Relaxed surfaces of Co3Ni2 (R-3m)

Miller indices refer to the conventional cell with roughly a = 2.5 Å, c = 30.5 Å. A slab's termination, or an adsorbate's site, needn't be the most stable one. Unless it was free, the lattice is the bulk crystal's, which may come from another functional.

A (0001) slab with N added as an adsorbate (Co21NNi14, net moment 44.4 μB), relaxed in RPBE with the first 21 atoms held:
36
Lattice="-1.2544 6.5179 0 -6.2718 2.1726 0 0 0 22.2169" pbc="T T F"
Ni 0 0 5.786
Ni -3.763 2.173 5.786
Ni -1.254 2.173 5.786
Ni -5.017 4.345 5.786
Ni -2.509 4.345 5.786
Ni -6.272 6.518 5.786
Ni -3.763 6.518 5.786
Co -1.254 0.724 7.809
Co -5.017 2.897 7.809
Co -2.509 2.897 7.809
Co -6.272 5.069 7.809
Co -3.763 5.069 7.809
Co -1.254 5.069 7.809
Co -5.017 7.242 7.809
Co -2.509 1.448 9.858
Co -6.272 3.621 9.858
Co -3.763 3.621 9.858
Co -1.254 3.621 9.858
Co -5.017 5.794 9.858
Co -2.509 5.794 9.858
Co -6.272 7.966 9.858
Co -5.017 4.345 11.837
Co -6.265 2.183 11.907
Co -3.768 2.189 11.909
Co -1.238 2.168 11.909
Co -2.522 4.346 11.907
Co -6.266 6.506 11.908
Co -3.775 6.506 11.91
Ni -1.28 0.706 13.915
Ni -2.48 2.883 13.915
Ni -1.254 5.069 13.926
Ni -5.02 7.274 13.915
Ni -5.02 2.857 14.027
Ni -6.305 5.092 14.027
Ni -3.727 5.087 14.027
N -5.017 4.345 14.977

A (0001) slab with N added as an adsorbate (Co21NNi14, net moment 44.4 μB), relaxed in RPBE with the first 21 atoms held:
36
Lattice="-1.2544 6.5179 0 -6.2718 2.1726 0 0 0 22.2169" pbc="T T F"
Ni 0 0 5.786
Ni -3.763 2.173 5.786
Ni -1.254 2.173 5.786
Ni -5.017 4.345 5.786
Ni -2.509 4.345 5.786
Ni -6.272 6.518 5.786
Ni -3.763 6.518 5.786
Co -1.254 0.724 7.809
Co -5.017 2.897 7.809
Co -2.509 2.897 7.809
Co -6.272 5.069 7.809
Co -3.763 5.069 7.809
Co -1.254 5.069 7.809
Co -5.017 7.242 7.809
Co -2.509 1.448 9.858
Co -6.272 3.621 9.858
Co -3.763 3.621 9.858
Co -1.254 3.621 9.858
Co -5.017 5.794 9.858
Co -2.509 5.794 9.858
Co -6.272 7.966 9.858
Co -0.003 0.005 11.893
Co -3.764 2.175 11.893
Co -1.257 2.167 11.893
Co -5.015 4.344 11.893
Co -2.511 4.343 11.893
Co -6.272 6.518 11.9
Co -3.757 6.518 11.893
Ni -1.254 0.724 13.909
Ni -6.318 5.086 13.908
Ni -1.217 5.101 13.908
Ni -5.009 7.194 13.908
Ni -5.032 2.893 14.049
Ni -2.499 2.886 14.049
Ni -3.759 5.083 14.049
N -3.763 3.621 15.044
